Relaxed structures: P63/mmc Os(0001) on Pm-3n Nb3Au(111)

7 cells of Os(0001) on 1 of Nb3Au(111), with [1-540] along [10-1]; the film is strained by +1.9% and +1.9% in the plane and −0.7% along its normal. The learned potential PET-MAD placed the film on the substrate, for up to three pairs of terminations. DFT then relaxed up to 6 Å on each side of the interface, with the rest of the substrate held and the rest of the film rigid, and the same atoms of each slab alone.

The interface (Au8Nb24Os42), relaxed in r2SCAN+rVV10:
74
Lattice="7.3587 0 0 -3.6793 6.3728 0 0 0 38.4" pbc="T T F"
Au -0.007 4.253 7.588
Nb 1.726 0.169 8.267
Nb 6.346 1.427 8.269
Nb 2.949 4.786 8.268
Au 3.676 2.122 8.776
Nb 0.849 2.538 9.602
Nb -1.915 4.368 9.603
Nb 1.059 5.843 9.602
Au 0.002 0 10.534
Nb 2.783 0.534 11.033
Nb 5.501 2.143 11.034
Nb 2.748 3.698 11.036
Au -0.002 4.245 11.818
Nb 5.471 0 12.612
Nb 0.944 1.63 12.615
Nb 4.62 4.74 12.616
Au 3.679 2.124 13.321
Nb -0.972 2.606 14.062
Nb 1.911 4.229 14.062
Nb -0.94 5.911 14.065
Au 7.356 0.002 14.899
Nb 4.657 0.595 15.541
Nb 1.867 2.043 15.542
Nb 4.515 3.739 15.541
Au 0.003 4.247 16.097
Nb 1.705 0.039 17.326
Nb 6.476 1.451 17.342
Nb 2.859 4.879 17.329
Au 3.68 2.127 17.784
Nb 1.107 2.861 18.281
Nb -1.754 3.984 18.273
Nb 0.648 5.904 18.278
Os 3.071 0.654 20.253
Os 0.504 1.425 20.269
Os 5.256 2.334 20.253
Os 2.712 3.388 20.253
Os -0.001 4.248 20.291
Os -2.695 5.22 20.269
Os 2.193 6.097 20.268
Os 1.591 0.298 22.4
Os 6.304 1.228 22.401
Os 3.679 2.125 22.367
Os 1.068 3.024 22.36
Os -1.595 3.936 22.36
Os 3.143 4.847 22.401
Os 0.528 5.787 22.36
Os 3.154 0.611 24.505
Os 0.524 1.523 24.499
Os 5.254 2.43 24.504
Os 2.63 3.339 24.503
Os 0 4.25 24.474
Os -2.624 5.161 24.5
Os 2.1 6.069 24.499
Os 1.579 0.304 26.652
Os 6.309 1.215 26.652
Os 3.681 2.125 26.652
Os 1.053 3.036 26.652
Os -1.575 3.946 26.652
Os 3.155 4.856 26.652
Os 0.527 5.767 26.652
Os 3.157 0.607 28.813
Os 0.529 1.517 28.813
Os 5.26 2.427 28.813
Os 2.631 3.338 28.813
Os 0.003 4.248 28.813
Os -2.625 5.159 28.813
Os 2.106 6.069 28.813
Os 1.582 0.303 30.876
Os 6.312 1.213 30.876
Os 3.684 2.123 30.876
Os 1.056 3.034 30.876
Os -1.572 3.944 30.876
Os 3.159 4.855 30.876
Os 0.531 5.765 30.876

The strained slab of P63/mmc Os(0001) alone (Os42), relaxed in r2SCAN+rVV10:
42
Lattice="7.3587 0 0 -3.6793 6.3728 0 0 0 24" pbc="T T F"
Os 3.152 0.616 6.732
Os 0.524 1.526 6.732
Os 5.255 2.437 6.732
Os 2.627 3.347 6.732
Os -0.002 4.257 6.732
Os -2.63 5.168 6.732
Os 2.101 6.078 6.732
Os 1.575 0.311 8.779
Os 6.305 1.221 8.779
Os 3.677 2.132 8.779
Os 1.049 3.042 8.779
Os -1.579 3.952 8.779
Os 3.152 4.863 8.778
Os 0.524 5.773 8.779
Os 3.149 0.616 10.908
Os 0.521 1.526 10.908
Os 5.251 2.436 10.908
Os 2.623 3.347 10.908
Os -0.005 4.257 10.908
Os -2.633 5.168 10.908
Os 2.098 6.078 10.908
Os 1.578 0.308 13.069
Os 6.309 1.219 13.069
Os 3.68 2.129 13.069
Os 1.052 3.04 13.069
Os -1.576 3.95 13.069
Os 3.155 4.86 13.069
Os 0.527 5.771 13.069
Os 3.157 0.611 15.229
Os 0.529 1.521 15.229
Os 5.259 2.431 15.229
Os 2.631 3.342 15.229
Os 0.003 4.252 15.229
Os -2.625 5.163 15.229
Os 2.105 6.073 15.229
Os 1.581 0.307 17.292
Os 6.312 1.217 17.292
Os 3.684 2.127 17.292
Os 1.056 3.038 17.292
Os -1.572 3.948 17.292
Os 3.158 4.859 17.292
Os 0.53 5.769 17.292

The interface (Au8Nb24Os42), relaxed in r2SCAN+rVV10:
74
Lattice="7.3587 0 0 -3.6793 6.3728 0 0 0 38.4" pbc="T T F"
Nb 1.691 0.19 7.657
Nb 6.349 1.379 7.66
Nb 2.992 4.811 7.657
Au 3.678 2.122 8.066
Nb 0.806 2.604 8.882
Nb -1.835 4.37 8.883
Nb 1.026 5.776 8.882
Au -3.676 6.372 9.908
Nb 2.798 0.535 10.355
Nb 5.494 2.152 10.355
Nb 2.742 3.686 10.357
Au -0.002 4.245 11.162
Nb 5.463 0.003 11.95
Nb 0.951 1.636 11.953
Nb 4.62 4.73 11.955
Au 3.679 2.124 12.656
Nb -0.932 2.674 13.418
Nb 1.827 4.226 13.419
Nb -0.898 5.842 13.42
Au 7.356 0.001 14.173
Nb 4.583 0.566 14.963
Nb 1.88 2.12 14.967
Nb 4.577 3.682 14.964
Au 0.002 4.246 15.673
Nb -0.95 1.713 16.325
Nb 2.669 4.69 16.323
Nb -1.717 6.336 16.318
Au 3.683 2.123 17.402
Nb 1.032 2.749 17.999
Nb -1.808 4.105 17.999
Nb 0.782 5.887 18
Au -3.675 6.37 18.077
Os 0.003 4.246 20.049
Os 3.119 0.642 20.062
Os 5.244 2.376 20.062
Os 2.68 3.35 20.062
Os 0.525 1.467 20.238
Os -2.669 5.18 20.238
Os 2.147 6.093 20.237
Os 3.682 2.123 22.196
Os 1.071 3.061 22.227
Os -1.561 3.913 22.229
Os 0.495 5.768 22.227
Os 1.615 0.31 22.28
Os 6.282 1.238 22.28
Os 3.143 4.818 22.279
Os 3.166 0.618 24.371
Os 0.526 1.53 24.363
Os 5.243 2.433 24.372
Os 2.631 3.324 24.371
Os 0.001 4.249 24.356
Os -2.618 5.153 24.363
Os 2.093 6.063 24.363
Os 1.58 0.303 26.521
Os 6.31 1.213 26.521
Os 3.682 2.123 26.521
Os 1.054 3.034 26.521
Os -1.574 3.944 26.521
Os 3.156 4.855 26.521
Os 0.528 5.765 26.521
Os 3.158 0.605 28.682
Os 0.53 1.515 28.682
Os 5.261 2.426 28.682
Os 2.633 3.336 28.682
Os 0.005 4.247 28.682
Os -2.624 5.157 28.682
Os 2.107 6.067 28.682
Os 1.583 0.301 30.745
Os 6.313 1.211 30.745
Os 3.685 2.122 30.745
Os 1.057 3.032 30.745
Os -1.571 3.942 30.745
Os 3.16 4.853 30.745
Os 0.532 5.763 30.745
